Relaxed surfaces of Tb2Rh3Ge (R-3m)

Miller indices refer to the conventional cell with roughly a = 5.6 Å, c = 11.9 Å. A slab's termination, or an adsorbate's site, needn't be the most stable one. Unless it was free, the lattice is the bulk crystal's, which may come from another functional.

A (01-12) slab (4 Ge, 12 Rh and 8 Tb atoms), relaxed in RPBE:
24
Lattice="5.1664 0 0 0 11.3071 0 0 0 22.9703" pbc="T T F"
Ge 3.036 8.48 7.822
Rh 0.354 8.48 7.877
Tb 4.617 5.739 8.627
Tb 4.617 11.221 8.627
Rh 2.083 7.024 9.585
Rh 2.083 9.936 9.585
Rh 2.075 1.505 9.701
Rh 2.075 4.149 9.701
Tb 4.827 2.827 10.534
Tb 4.819 8.48 10.536
Ge 1.02 0.042 11.485
Ge 1.02 5.611 11.485
Rh 3.603 5.691 11.485
Rh 3.603 11.27 11.485
Tb 2.38 2.827 12.436
Tb 2.388 8.48 12.434
Rh 5.132 1.505 13.269
Rh 5.132 4.149 13.269
Rh 5.124 7.024 13.385
Rh 5.124 9.936 13.385
Tb 2.59 5.739 14.344
Tb 2.59 11.221 14.344
Rh 1.687 8.48 15.093
Ge 4.171 8.48 15.148

A (01-12) slab with S added as an adsorbate (4 Ge, 12 Rh, 1 S and 8 Tb atoms), relaxed in RPBE with the first 14 atoms held:
25
Lattice="5.1664 0 0 0 11.3071 0 0 0 22.9703" pbc="T T F"
Rh 0.354 8.48 6.627
Ge 3.036 8.48 6.572
Tb 4.617 5.739 7.377
Tb 4.617 11.221 7.377
Rh 2.083 7.024 8.335
Rh 2.083 9.936 8.335
Rh 2.075 1.505 8.451
Rh 2.075 4.149 8.451
Tb 4.827 2.827 9.284
Tb 4.819 8.48 9.286
Ge 1.02 0.042 10.235
Ge 1.02 5.611 10.235
Rh 3.603 5.691 10.235
Rh 3.603 11.27 10.235
Tb 2.48 2.827 11.178
Tb 2.394 8.48 11.206
Rh 5.137 1.435 12.061
Rh 5.137 4.218 12.06
Rh 5.124 7.012 12.144
Rh 5.124 9.948 12.144
Tb 2.508 5.681 13.149
Tb 2.509 11.28 13.148
S 1.223 2.827 13.606
Rh 1.703 8.48 13.841
Ge 4.183 8.48 13.894

A (01-12) slab with N added as an adsorbate (4 Ge, 1 N, 12 Rh and 8 Tb atoms), relaxed in RPBE with the first 14 atoms held:
25
Lattice="5.1664 0 0 0 11.3071 0 0 0 22.9703" pbc="T T F"
Rh 0.354 8.48 6.627
Ge 3.036 8.48 6.572
Tb 4.617 5.739 7.377
Tb 4.617 11.221 7.377
Rh 2.083 7.024 8.335
Rh 2.083 9.936 8.335
Rh 2.075 1.505 8.451
Rh 2.075 4.149 8.451
Tb 4.827 2.827 9.284
Tb 4.819 8.48 9.286
Ge 1.02 0.042 10.235
Ge 1.02 5.611 10.235
Rh 3.603 5.691 10.235
Rh 3.603 11.27 10.235
Tb 2.296 2.827 11.189
Tb 2.387 8.481 11.169
Rh 5.011 1.448 12.114
Rh 5.009 4.204 12.114
Rh 5.106 7.023 12.133
Rh 5.106 9.937 12.133
N 3.869 2.824 12.898
Tb 2.475 5.727 13.101
Tb 2.476 11.236 13.102
Rh 1.672 8.48 13.837
Ge 4.146 8.48 13.882

A (01-12) slab with O added as an adsorbate (4 Ge, 1 O, 12 Rh and 8 Tb atoms), relaxed in RPBE with the first 14 atoms held:
25
Lattice="5.1664 0 0 0 11.3071 0 0 0 22.9703" pbc="T T F"
Rh 0.354 8.48 6.627
Ge 3.036 8.48 6.572
Tb 4.617 5.739 7.377
Tb 4.617 11.221 7.377
Rh 2.083 7.024 8.335
Rh 2.083 9.936 8.335
Rh 2.075 1.505 8.451
Rh 2.075 4.149 8.451
Tb 4.827 2.827 9.284
Tb 4.819 8.48 9.286
Ge 1.02 0.042 10.235
Ge 1.02 5.611 10.235
Rh 3.603 5.691 10.235
Rh 3.603 11.27 10.235
Tb 2.385 8.429 11.193
Tb 2.456 2.848 11.356
Rh 5.066 1.461 12
Rh 5.109 4.225 12.004
Rh 5.124 7.06 12.109
Rh 5.105 9.946 12.128
Tb 2.589 11.133 13.133
O 1.766 3.684 13.238
Tb 2.541 5.67 13.197
Ge 4.186 8.485 13.909
Rh 1.684 8.563 13.872

A (01-12) slab with O added as an adsorbate (4 Ge, 1 O, 12 Rh and 8 Tb atoms), relaxed in RPBE with the first 14 atoms held:
25
Lattice="5.1664 0 0 0 11.3071 0 0 0 22.9703" pbc="T T F"
Rh 0.354 8.48 6.627
Ge 3.036 8.48 6.572
Tb 4.617 5.739 7.377
Tb 4.617 11.221 7.377
Rh 2.083 7.024 8.335
Rh 2.083 9.936 8.335
Rh 2.075 1.505 8.451
Rh 2.075 4.149 8.451
Tb 4.827 2.827 9.284
Tb 4.819 8.48 9.286
Ge 1.02 0.042 10.235
Ge 1.02 5.611 10.235
Rh 3.603 5.691 10.235
Rh 3.603 11.27 10.235
Tb 2.515 2.827 11.227
Tb 2.396 8.48 11.184
Rh 5.15 1.462 12.044
Rh 5.15 4.191 12.044
Rh 5.127 7.015 12.138
Rh 5.127 9.946 12.138
O 1.351 2.827 13.041
Tb 2.58 5.709 13.098
Tb 2.58 11.252 13.098
Rh 1.711 8.48 13.827
Ge 4.188 8.48 13.896
